Relaxed point defects in In2GeSe4 (C2/m)

Each is one defect in a periodic cell, named by the atoms that it adds and removes. Nearby atoms may have rearranged, and its site needn't be the most stable one. Unless it was free, the lattice is the bulk crystal's, which may come from another functional.

Ir in place of one Ge atom (Ge7In16IrSe32, charge +1), relaxed in r2SCAN+rVV10:
56
Lattice="2.8281 7.9862 -6.1692 2.8281 -7.9862 -6.1692 -11.341 0 -6.1151" pbc="T T T"
In -2.584 0.006 -16.683
Se -5.226 -0.004 -15.928
In -4.519 -2.013 -14.15
In -4.522 2.007 -14.156
Se -6.68 -6.203 -12.37
Se -6.59 -2.046 -12.426
Ge -1.419 -1.974 -12.371
Se -3.503 0.002 -12.37
Se 0.414 -0.002 -12.449
Se -6.587 2.046 -12.419
Ge -1.417 1.976 -12.373
Se -6.677 6.2 -12.371
Se -3.516 -4.112 -12.267
Ge -8.507 -4.018 -12.288
Ge -8.51 0 -12.284
Se -3.513 4.117 -12.263
In 1.673 -1.971 -10.555
In 1.673 1.974 -10.559
In -5.49 -3.905 -10.491
In -5.493 0.005 -10.548
In -5.491 3.92 -10.49
Se -0.936 -5.96 -9.585
Se -8.078 -3.971 -9.587
Se -0.95 -1.957 -9.575
Se -8.068 -0.003 -9.581
Se -0.948 1.941 -9.573
Se -8.079 3.967 -9.586
Se -0.941 5.945 -9.586
Se -4.741 -5.945 -8.869
Se 2.399 -3.971 -8.868
Se -4.731 -1.943 -8.878
Se 2.388 0.005 -8.871
Se -4.732 1.956 -8.878
Se 2.395 3.97 -8.867
Se -4.743 5.96 -8.867
In -0.189 -3.919 -7.961
In -0.193 3.907 -7.962
In -7.353 -1.974 -7.897
In -0.187 -0.01 -7.903
In -7.356 1.97 -7.896
Se -2.17 -4.115 -6.19
Ge 2.827 4.019 -6.166
Se -2.166 4.112 -6.187
Se 0.997 -6.201 -6.085
Ge -4.264 -1.976 -6.081
Ir -11.338 -0.001 -6.116
Se -2.18 -0.002 -6.082
Ge -4.26 1.973 -6.081
Se 0.998 6.206 -6.079
Se 0.905 -2.045 -6.031
Se -6.097 0.002 -6.006
Se 0.909 2.045 -6.03
In -1.162 -2.008 -4.299
In -1.159 2.01 -4.302
Se -0.455 0.004 -2.527
In -3.096 -0.008 -1.769

Ir in place of one Ge atom (Ge7In16IrSe32, charge +3), relaxed in r2SCAN+rVV10:
56
Lattice="2.8281 7.9862 -6.1692 2.8281 -7.9862 -6.1692 -11.341 0 -6.1151" pbc="T T T"
In -2.373 0.01 -16.61
Se -4.985 0.008 -15.977
In -4.479 -2.028 -14.159
In -4.472 2.05 -14.154
Se -6.667 -2.101 -12.464
Se 0.437 -0.014 -12.456
Se -6.672 2.135 -12.46
Se -6.546 -6.141 -12.423
Ge -1.429 -2.023 -12.421
Se -3.623 0.018 -12.437
Ge -1.431 2.016 -12.42
Ge -8.436 3.995 -12.353
Se -6.536 6.154 -12.417
Se -3.478 -4.069 -12.294
Ge -8.399 -3.992 -12.35
Se -3.458 4.075 -12.281
Se 3.782 1.165 -12.058
In -5.447 -3.896 -10.508
In 1.432 -1.924 -10.486
In -5.476 0.015 -10.51
In 1.417 1.898 -10.477
In -5.477 3.929 -10.531
Se -0.931 -5.942 -9.605
Se -8.048 -3.981 -9.609
Se -1.143 -1.898 -9.552
Se -8.032 -0.001 -9.611
Se -8.081 4.007 -9.616
Se -0.917 5.922 -9.597
Se -1.14 1.87 -9.542
Se -4.635 -5.891 -8.865
Se -4.711 -1.94 -8.885
Se -4.742 1.981 -8.889
Se -4.65 5.909 -8.866
Se 2.248 -3.935 -8.834
Se 2.276 -0.013 -8.837
Se 2.265 3.91 -8.849
In -0.341 -3.839 -8.025
In -7.297 -2.005 -7.95
In -7.329 2.026 -7.974
In -0.334 3.817 -8.015
In -0.26 -0.022 -7.81
Ir -11.032 0.005 -6.156
Se -2.153 -4.182 -6.138
Ge -4.243 -1.962 -6.08
Ge 2.754 -0.002 -6.101
Ge -4.243 1.964 -6.092
Se -2.176 4.17 -6.145
Se 0.887 -2.048 -6.036
Se -6.039 0.001 -6.039
Se -2.214 0.003 -6.006
Se 0.885 2.071 -6.031
Se 1.015 6.675 -5.885
In -1.096 -1.995 -4.257
In -1.112 1.982 -4.261
Se -0.372 -0.004 -2.52
In -3.129 -0.005 -1.909

Ir in place of one Ge atom (Ge7In16IrSe32, charge -1), relaxed in r2SCAN+rVV10:
56
Lattice="2.8281 7.9862 -6.1692 2.8281 -7.9862 -6.1692 -11.341 0 -6.1151" pbc="T T T"
In -2.58 0.016 -16.697
Se -5.247 -0.027 -15.923
In -4.539 1.968 -14.187
In -4.514 -2.032 -14.142
Se -6.703 -6.196 -12.356
Se -6.622 -2.038 -12.434
Se 0.423 -0.037 -12.392
Se -6.586 2.014 -12.437
Ge -1.435 2.107 -12.356
Se -3.529 -4.087 -12.284
Ge -1.494 -1.91 -12.332
Se -3.501 -0.02 -12.349
Se -6.631 6.189 -12.343
Ge -8.522 3.999 -12.239
Se -3.389 4.06 -12.237
In 1.658 -1.934 -10.586
In 1.612 2.001 -10.584
In -5.55 4.023 -10.563
In -5.503 -3.9 -10.513
In -5.481 0.051 -10.523
Se -0.994 -5.984 -9.599
Se -8.068 -3.971 -9.581
Se -8.053 -0.018 -9.592
Se -8.165 3.955 -9.551
Se -0.948 5.947 -9.582
Se -0.943 -2.019 -9.533
Se -1.005 1.958 -9.547
Se -4.752 -5.925 -8.866
Se 2.467 -3.931 -8.901
Se -4.692 -1.941 -8.901
Se 2.36 0.033 -8.863
Se -4.757 2.04 -8.917
Se 2.373 3.985 -8.871
Se -4.707 5.996 -8.854
In -0.15 -4.007 -7.892
In -7.31 -1.984 -7.869
In -0.213 -0.031 -7.925
In -7.36 1.953 -7.867
In -0.193 3.919 -7.939
Ir 2.82 -7.98 -6.175
Se -2.312 -4.045 -6.216
Ge 2.832 -3.98 -6.222
Ge 2.823 0.006 -6.17
Se -2.17 4.106 -6.171
Se 0.937 -6.173 -6.106
Ge -4.266 -2.094 -6.087
Se -2.199 0.038 -6.099
Se -6.126 0.055 -6.06
Ge -4.207 1.928 -6.115
Se 1 6.212 -6.092
Se 0.888 -1.997 -6.02
Se 0.925 2.052 -6.022
In -1.163 -1.954 -4.27
In -1.185 2.054 -4.312
Se -0.453 0.043 -2.541
In -3.118 0.004 -1.749

Ir in place of one Ge atom (Ge7In16IrSe32, charge -3), relaxed in r2SCAN+rVV10:
56
Lattice="2.8281 7.9862 -6.1692 2.8281 -7.9862 -6.1692 -11.341 0 -6.1151" pbc="T T T"
In -2.587 -0.011 -16.684
Se -5.273 -0.016 -15.877
In -4.495 -2.005 -14.16
In -4.489 1.978 -14.162
Se -6.604 -2.022 -12.416
Se 0.441 -0.006 -12.364
Se -6.598 1.995 -12.416
Se -6.652 -6.209 -12.337
Se -3.415 -4.052 -12.266
Ge -1.475 -2.016 -12.305
Ge -8.513 -0.016 -12.276
Se -3.425 -0.011 -12.296
Ge -1.464 1.988 -12.325
Ge -8.494 3.938 -12.27
Se -3.425 4.046 -12.262
Se -6.657 6.182 -12.34
Ir -8.511 7.974 -12.276
In -5.545 -4.026 -10.558
In 1.624 -1.987 -10.582
In 1.628 1.969 -10.58
In -5.478 -0.014 -10.512
In -5.528 3.995 -10.537
Se -1.009 -5.987 -9.579
Se -8.065 -0.013 -9.575
Se -1.018 5.953 -9.578
Se -8.141 -3.977 -9.544
Se -0.999 -2.026 -9.503
Se -0.98 2.01 -9.502
Se -8.138 3.942 -9.548
Se -4.663 -5.975 -8.864
Se 2.465 -3.966 -8.891
Se -4.704 -2.032 -8.938
Se 2.381 -0.01 -8.862
Se -4.681 2.002 -8.937
Se 2.452 3.953 -8.894
Se -4.667 5.963 -8.86
In -0.146 -4.018 -7.9
In -7.315 -1.992 -7.86
In -0.208 -0.008 -7.93
In -7.302 1.963 -7.854
In -0.141 4.004 -7.882
Se -2.257 -4.067 -6.183
Ge 2.813 -3.975 -6.16
Se -2.268 4.034 -6.173
Se 0.975 -6.203 -6.096
Ge -4.218 -2.007 -6.126
Se -6.124 -0.014 -6.077
Se -2.259 -0.008 -6.146
Ge -4.199 1.993 -6.131
Se 0.967 6.19 -6.102
Se 0.912 -2.021 -6.023
Se 0.918 2 -6.022
In -1.195 -2.003 -4.278
In -1.18 1.979 -4.267
Se -0.406 -0.012 -2.56
In -3.094 -0.016 -1.754

Ir in place of one Ge atom (Ge7In16IrSe32, charge -2, atomic moments summing to 0.7 μB), relaxed in r2SCAN+rVV10:
56
Lattice="2.8281 7.9862 -6.1692 2.8281 -7.9862 -6.1692 -11.341 0 -6.1151" pbc="T T T"
In -2.589 0.009 -16.701
Se -5.259 -0.021 -15.899
In -4.527 1.97 -14.179
In -4.517 -2.019 -14.148
Se -6.628 -2.034 -12.43
Se 0.419 -0.019 -12.377
Se -6.6 2.004 -12.428
Se -6.689 -6.194 -12.35
Se -3.483 -4.061 -12.278
Ge -1.501 -1.945 -12.319
Se -3.471 -0.011 -12.323
Ir 5.641 -0.002 -12.341
Ge -1.462 2.071 -12.34
Se -3.406 4.062 -12.253
Se -6.656 6.192 -12.344
In 1.626 -1.959 -10.596
In 1.613 1.987 -10.585
In -5.557 4.025 -10.567
In -5.523 -3.946 -10.537
In -5.484 0.039 -10.521
Se -1.006 -5.977 -9.595
Se -8.095 -3.968 -9.567
Se -8.057 -0.009 -9.59
Se -8.166 3.953 -9.554
Se -0.98 5.948 -9.582
Se -0.972 -2.021 -9.522
Se -0.985 1.99 -9.526
Se -4.727 -5.943 -8.869
Se 2.448 -3.948 -8.902
Se -4.713 -1.971 -8.922
Se 2.351 0.01 -8.866
Se -4.738 2.036 -8.927
Se 2.407 3.977 -8.891
Se -4.709 5.992 -8.857
In -0.151 -4.01 -7.885
In -7.317 -1.976 -7.861
In -0.223 -0.021 -7.927
In -7.343 1.967 -7.858
In -0.165 3.966 -7.897
Se -2.3 -4.056 -6.199
Ge 2.833 -3.977 -6.199
Ge 2.816 -0.002 -6.173
Se -2.232 4.066 -6.176
Se 0.943 -6.192 -6.114
Ge -4.247 -2.06 -6.102
Se -6.131 0.026 -6.076
Se -2.246 0.02 -6.129
Ge -4.211 1.962 -6.132
Ge 2.815 3.975 -6.139
Se 0.971 6.19 -6.109
Se 0.889 -2.003 -6.028
Se 0.92 2.031 -6.024
In -1.179 -1.966 -4.275
In -1.198 2.024 -4.312
Se -0.455 0.026 -2.557
In -3.127 0.003 -1.756

Ir in place of one Ge atom (Ge7In16IrSe32, atomic moments summing to 0.7 μB), relaxed in r2SCAN+rVV10:
56
Lattice="2.8281 7.9862 -6.1692 2.8281 -7.9862 -6.1692 -11.341 0 -6.1151" pbc="T T T"
In -2.57 0.004 -16.698
Se -5.215 -0.01 -15.933
In -4.514 -2.019 -14.151
In -4.519 1.994 -14.158
Se -6.667 -6.195 -12.365
Se -6.596 -2.046 -12.43
Se -3.505 -0.006 -12.363
Se 0.437 -0.014 -12.401
Se -6.589 2.036 -12.428
Ge -1.428 2.026 -12.354
Se -6.648 6.178 -12.364
Se -3.484 -4.09 -12.266
Ge -1.449 -1.991 -12.343
Ge -8.511 0 -12.284
Ge -8.507 4.017 -12.275
Se -3.449 4.076 -12.252
In 1.658 -1.96 -10.568
In 1.645 1.983 -10.572
In -5.508 -3.94 -10.523
In -5.483 0.01 -10.533
In -5.516 3.966 -10.533
Se -0.949 -5.97 -9.592
Se -8.082 -3.978 -9.579
Se -0.948 -1.993 -9.551
Se -8.053 -0.012 -9.588
Se -0.961 1.969 -9.553
Se -8.104 3.96 -9.572
Se -0.942 5.952 -9.591
Se -4.739 -5.953 -8.863
Se 2.424 -3.963 -8.881
Se -4.719 -1.969 -8.899
Se 2.373 0.014 -8.865
Se -4.734 1.991 -8.902
Se 2.401 3.975 -8.874
Se -4.731 5.969 -8.86
In -0.163 -3.967 -7.919
In -7.326 -1.984 -7.882
In -0.198 -0.012 -7.921
In -7.339 1.96 -7.882
In -0.174 3.941 -7.93
Se -2.232 -4.077 -6.202
Ge 2.827 -4.017 -6.179
Se -2.197 4.091 -6.187
Se 0.967 -6.178 -6.09
Ge -4.253 -2.027 -6.1
Ir -11.339 -0.001 -6.115
Se -6.118 0.013 -6.052
Se -2.177 0.005 -6.09
Ge -4.232 1.991 -6.109
Se 0.985 6.195 -6.085
Se 0.907 -2.036 -6.024
Se 0.914 2.044 -6.025
In -1.163 -1.995 -4.294
In -1.167 2.018 -4.303
Se -0.466 0.012 -2.521
In -3.11 -0.006 -1.755

Ir in place of one Ge atom (Ge7In16IrSe32, charge +1), relaxed in HSE06:
56
Lattice="2.8281 7.9862 -6.1692 2.8281 -7.9862 -6.1692 -11.341 0 -6.1151" pbc="T T T"
In -2.611 0.004 -16.707
Se -5.242 -0.001 -15.934
In -4.546 -1.986 -14.156
In -4.548 1.981 -14.16
Se 0.362 -0.001 -12.506
Se -6.675 -6.233 -12.36
Se -6.597 -2.06 -12.422
Ge -1.362 -1.957 -12.419
Se -3.541 0 -12.397
Ge -1.362 1.959 -12.422
Se -6.592 2.059 -12.415
Se -6.67 6.231 -12.36
Se -3.554 -4.167 -12.273
Ge -8.505 -4.006 -12.286
Ge -8.511 0 -12.284
Se -3.549 4.173 -12.266
In 1.705 -1.991 -10.551
In 1.7 1.991 -10.556
In -5.474 -3.902 -10.472
In -5.472 0.007 -10.535
In -5.478 3.917 -10.474
Se -0.893 -5.973 -9.594
Se -8.051 -3.977 -9.59
Se -0.914 -1.958 -9.581
Se -8.027 -0.002 -9.578
Se -0.919 1.942 -9.58
Se -8.054 3.973 -9.591
Se -0.896 5.961 -9.592
Se -4.787 -5.96 -8.861
Se 2.375 -3.975 -8.861
Se -4.762 -1.944 -8.873
Se 2.348 0.005 -8.874
Se -4.768 1.958 -8.871
Se 2.369 3.974 -8.863
Se -4.788 5.971 -8.859
In -0.202 -3.917 -7.978
In -0.208 3.902 -7.982
In -7.381 -1.992 -7.899
In -0.208 -0.007 -7.917
In -7.386 1.991 -7.9
Se -2.132 -4.173 -6.188
Ge 2.826 4.005 -6.167
Se -2.127 4.168 -6.181
Se 0.99 -6.233 -6.093
Ir -11.339 -0.002 -6.116
Se -2.141 0 -6.055
Se 0.992 6.232 -6.09
Se 0.911 -2.059 -6.036
Ge -4.32 -1.961 -6.032
Ge -4.317 1.957 -6.034
Se 0.916 2.059 -6.032
Se -6.044 0 -5.948
In -1.135 -1.985 -4.293
In -1.134 1.986 -4.297
Se -0.44 0.002 -2.521
In -3.07 -0.005 -1.745

Ir in place of one Ge atom (Ge7In16IrSe32, atomic moments summing to 0.7 μB), relaxed in HSE06:
56
Lattice="2.8281 7.9862 -6.1692 2.8281 -7.9862 -6.1692 -11.341 0 -6.1151" pbc="T T T"
In -2.58 0.006 -16.71
Se -5.208 -0.016 -15.953
In -4.531 -2.013 -14.163
In -4.537 1.98 -14.179
Se -6.676 -6.208 -12.369
Se -6.593 -2.051 -12.433
Ge -1.44 -1.981 -12.359
Se -3.52 -0.012 -12.37
Se 0.432 -0.017 -12.406
Se -6.579 2.037 -12.429
Ge -1.424 2.028 -12.368
Se -6.638 6.185 -12.363
Se -3.497 -4.101 -12.266
Ge -8.512 0 -12.284
Ge -8.507 4.021 -12.272
Se -3.445 4.08 -12.247
In 1.669 -1.965 -10.574
In 1.651 1.992 -10.577
In -5.492 -3.936 -10.512
In -5.467 0.011 -10.52
In -5.504 3.975 -10.527
Se -0.92 -5.979 -9.595
Se -8.051 -3.975 -9.585
Se -0.924 -2.002 -9.559
Se -8.017 -0.015 -9.586
Se -0.941 1.97 -9.568
Se -8.082 3.953 -9.574
Se -0.91 5.952 -9.59
Se -4.772 -5.953 -8.863
Se 2.401 -3.953 -8.879
Se -4.741 -1.971 -8.885
Se 2.336 0.015 -8.868
Se -4.757 2.001 -8.894
Se 2.37 3.974 -8.868
Se -4.76 5.979 -8.858
In -0.176 -3.976 -7.925
In -7.332 -1.992 -7.877
In -0.214 -0.012 -7.933
In -7.35 1.964 -7.878
In -0.19 3.936 -7.941
Se -2.236 -4.08 -6.206
Ge 2.827 -4.021 -6.181
Se -2.184 4.1 -6.187
Se 0.957 -6.186 -6.089
Ge -4.258 -2.029 -6.084
Ir -11.338 0 -6.115
Se -2.161 0.012 -6.083
Ge -4.24 1.98 -6.093
Se 0.995 6.209 -6.083
Se 0.897 -2.038 -6.025
Se -6.113 0.016 -6.047
Se 0.912 2.05 -6.021
In -1.145 -1.98 -4.275
In -1.149 2.012 -4.29
Se -0.474 0.015 -2.5
In -3.101 -0.007 -1.743

Ir in place of one Ge atom (Ge7In16IrSe32, charge +3), loosely relaxed in HSE06:
56
Lattice="2.8281 7.9862 -6.1692 2.8281 -7.9862 -6.1692 -11.341 0 -6.1151" pbc="T T T"
In -2.359 0.009 -16.604
Se -4.957 0.008 -15.999
In -4.496 -2.025 -14.169
In -4.491 2.043 -14.164
Se -6.659 -2.109 -12.475
Se -3.666 0.015 -12.461
Se 0.434 -0.013 -12.477
Se -6.659 2.133 -12.47
Se -6.528 -6.167 -12.419
Ge -8.364 -3.991 -12.366
Ge -1.406 -2.02 -12.446
Ge -1.414 2.014 -12.443
Ge -8.395 3.985 -12.37
Se -6.513 6.175 -12.41
Se -3.498 -4.081 -12.299
Se -3.479 4.088 -12.285
Se 3.804 -1.252 -12.043
Se 3.769 1.162 -12.05
In -5.426 -3.886 -10.5
In 1.395 -1.926 -10.462
In -5.444 0.015 -10.486
In 1.387 1.899 -10.46
In -5.457 3.917 -10.525
Se -0.893 -5.938 -9.617
Se -8.007 -3.99 -9.624
Se -7.988 -0.001 -9.627
Se -8.043 4.011 -9.629
Se -0.879 5.913 -9.611
Se -1.158 -1.896 -9.54
Se -1.155 1.872 -9.532
Se -4.662 -5.892 -8.856
Se -4.73 -1.938 -8.872
Se 2.246 -0.011 -8.851
Se -4.76 1.979 -8.874
Se -4.677 5.907 -8.857
Se 2.225 -3.929 -8.827
Se 2.241 3.9 -8.842
In -0.353 -3.839 -8.033
In -7.314 -2.019 -7.963
In -7.345 2.044 -7.983
In -0.343 3.812 -8.019
In -0.275 -0.018 -7.814
Ir -11.041 -0.002 -6.155
Se -2.133 -4.215 -6.132
Ge -4.261 -1.944 -6.058
Ge 2.753 -0.008 -6.1
Ge -4.258 1.945 -6.072
Se -2.156 4.204 -6.141
Se 0.876 -2.041 -6.042
Se -6.023 0 -6.02
Se -2.203 0.006 -5.99
Se 0.878 2.063 -6.037
In -1.068 -1.985 -4.237
In -1.081 1.97 -4.245
Se -0.402 -0.002 -2.499
In -3.146 -0.007 -1.923

Ir in place of one Ge atom (Ge7In16IrSe32, charge -1), relaxed in HSE06:
56
Lattice="2.8281 7.9862 -6.1692 2.8281 -7.9862 -6.1692 -11.341 0 -6.1151" pbc="T T T"
In -2.591 0.022 -16.706
Se -5.236 -0.035 -15.941
In -4.526 -2.037 -14.152
In -4.558 1.956 -14.213
Se -6.715 -6.211 -12.365
Se -6.628 -2.046 -12.444
Se -3.516 -0.03 -12.36
Se 0.425 -0.04 -12.392
Se -6.577 2.014 -12.439
Ge -1.437 2.125 -12.367
Se -3.554 -4.094 -12.288
Ge -1.488 -1.895 -12.347
Se -6.622 6.204 -12.34
Ge -8.531 4.003 -12.23
Se -3.384 4.067 -12.226
In 1.671 -1.938 -10.592
In 1.617 2.007 -10.587
In -5.554 4.04 -10.558
In -5.495 -3.896 -10.503
In -5.468 0.057 -10.51
Se -0.967 -5.995 -9.6
Se -8.04 -3.965 -9.587
Se -8.02 -0.02 -9.591
Se -0.98 1.959 -9.556
Se -8.157 3.942 -9.554
Se -0.914 5.94 -9.586
Se -0.917 -2.036 -9.54
Se -4.787 -5.923 -8.864
Se 2.459 -3.927 -8.901
Se -4.718 -1.941 -8.894
Se 2.325 0.037 -8.865
Se -4.782 2.057 -8.911
Se 2.342 3.982 -8.867
Se -4.733 6.012 -8.851
In -0.145 -4.021 -7.894
In -7.316 -1.992 -7.866
In -0.226 -0.038 -7.938
In -7.371 1.956 -7.861
In -0.202 3.915 -7.946
Ir 2.822 -7.977 -6.17
Se -2.315 -4.048 -6.224
Ge 2.836 -3.987 -6.229
Ge 2.821 0.007 -6.169
Se -2.146 4.111 -6.163
Se 0.922 -6.19 -6.115
Ge -4.262 -2.108 -6.079
Se -2.184 0.046 -6.091
Se -6.126 0.058 -6.06
Ge -4.212 1.911 -6.101
Se 1.017 6.23 -6.089
Se 0.879 -1.996 -6.015
Se 0.928 2.061 -6.011
In -1.173 2.053 -4.303
In -1.143 -1.938 -4.241
Se -0.462 0.053 -2.514
In -3.107 -0.003 -1.745

Ir in place of one Ge atom (Ge7In16IrSe32, charge -3), relaxed in HSE06:
56
Lattice="2.8281 7.9862 -6.1692 2.8281 -7.9862 -6.1692 -11.341 0 -6.1151" pbc="T T T"
In -2.586 -0.011 -16.692
Se -5.265 -0.018 -15.9
In -4.504 -2.005 -14.173
In -4.499 1.972 -14.174
Se -6.603 -2.024 -12.423
Se 0.434 -0.006 -12.361
Se -6.596 1.998 -12.42
Se -6.659 -6.224 -12.333
Se -3.417 -4.054 -12.268
Ge -1.479 -2.019 -12.31
Ge -8.513 -0.016 -12.277
Se -3.432 -0.013 -12.304
Ge -1.467 1.99 -12.329
Ge -8.493 3.938 -12.271
Se -3.429 4.049 -12.263
Se -6.664 6.195 -12.338
Ir -8.512 7.973 -12.276
In -5.538 -4.032 -10.555
In 1.637 -1.987 -10.59
In 1.641 1.971 -10.587
In -5.462 -0.015 -10.504
In -5.524 4.002 -10.53
Se -0.991 -5.998 -9.578
Se -8.035 -0.013 -9.578
Se -1.001 5.959 -9.578
Se -8.128 -3.973 -9.543
Se -0.975 -2.029 -9.51
Se -0.953 2.012 -9.509
Se -8.132 3.936 -9.55
Se -4.68 -5.983 -8.863
Se 2.454 -3.959 -8.888
Se -4.73 -2.035 -8.93
Se 2.351 -0.007 -8.86
Se -4.703 2.002 -8.931
Se 2.441 3.948 -8.894
Se -4.683 5.975 -8.86
In -0.154 -4.024 -7.904
In -7.327 -1.992 -7.853
In -0.223 -0.008 -7.938
In -0.146 4.009 -7.885
In -7.313 1.964 -7.848
Se -2.255 -4.071 -6.181
Ge 2.812 -3.973 -6.16
Se -2.266 4.036 -6.173
Se 0.983 -6.217 -6.099
Ge -4.214 -2.01 -6.119
Se -6.116 -0.015 -6.078
Se -2.251 -0.007 -6.136
Ge -4.196 1.997 -6.127
Se 0.975 6.203 -6.105
Se 0.911 -2.022 -6.018
Se 0.917 2.003 -6.017
In -1.185 -1.999 -4.266
In -1.169 1.98 -4.258
Se -0.415 -0.009 -2.537
In -3.096 -0.019 -1.745

Ir in place of one Ge atom (Ge7In16IrSe32, charge -2, atomic moments summing to 0.7 μB), relaxed in HSE06:
56
Lattice="2.8281 7.9862 -6.1692 2.8281 -7.9862 -6.1692 -11.341 0 -6.1151" pbc="T T T"
In -2.599 0.011 -16.705
Se -5.257 -0.022 -15.914
In -4.529 -2.012 -14.163
In -4.54 1.964 -14.195
Se -6.693 -6.203 -12.352
Se -6.625 -2.038 -12.433
Se 0.42 -0.021 -12.378
Se -6.592 2.005 -12.429
Se -3.494 -4.062 -12.281
Ge -1.501 -1.938 -12.327
Se -3.481 -0.013 -12.323
Ir 5.642 0.001 -12.341
Ge -1.461 2.079 -12.347
Se -6.656 6.207 -12.34
Ge -8.527 3.975 -12.249
Se -3.408 4.065 -12.244
In 1.64 -1.966 -10.6
In 1.623 1.992 -10.59
In -5.554 4.035 -10.556
In -5.516 -3.953 -10.53
In -5.469 0.039 -10.504
Se -0.99 -5.987 -9.597
Se -8.078 -3.963 -9.569
Se -8.028 -0.009 -9.589
Se -8.156 3.946 -9.555
Se -0.961 5.95 -9.585
Se -0.95 -2.032 -9.531
Se -0.967 1.997 -9.535
Se -4.746 -5.945 -8.866
Se 2.439 -3.943 -8.898
Se -4.733 -1.977 -8.914
Se 2.323 0.012 -8.867
Se -4.759 2.047 -8.918
Se 2.384 3.972 -8.887
Se -4.725 6 -8.853
In -0.155 -4.022 -7.896
In -7.327 -1.981 -7.858
In -0.238 -0.023 -7.944
In -7.354 1.971 -7.855
In -0.176 3.97 -7.907
Se -2.299 -4.057 -6.208
Ge 2.832 -3.978 -6.203
Ge 2.816 -0.002 -6.173
Se -2.222 4.067 -6.175
Se 0.942 -6.207 -6.115
Ge -4.247 -2.067 -6.095
Se -6.133 0.027 -6.074
Se -2.233 0.023 -6.13
Ge -4.211 1.955 -6.122
Se 0.978 6.202 -6.108
Se 0.88 -2.003 -6.027
Se 0.917 2.037 -6.022
In -1.167 -1.958 -4.258
In -1.186 2.02 -4.296
Se -0.457 0.029 -2.543
In -3.115 0 -1.75
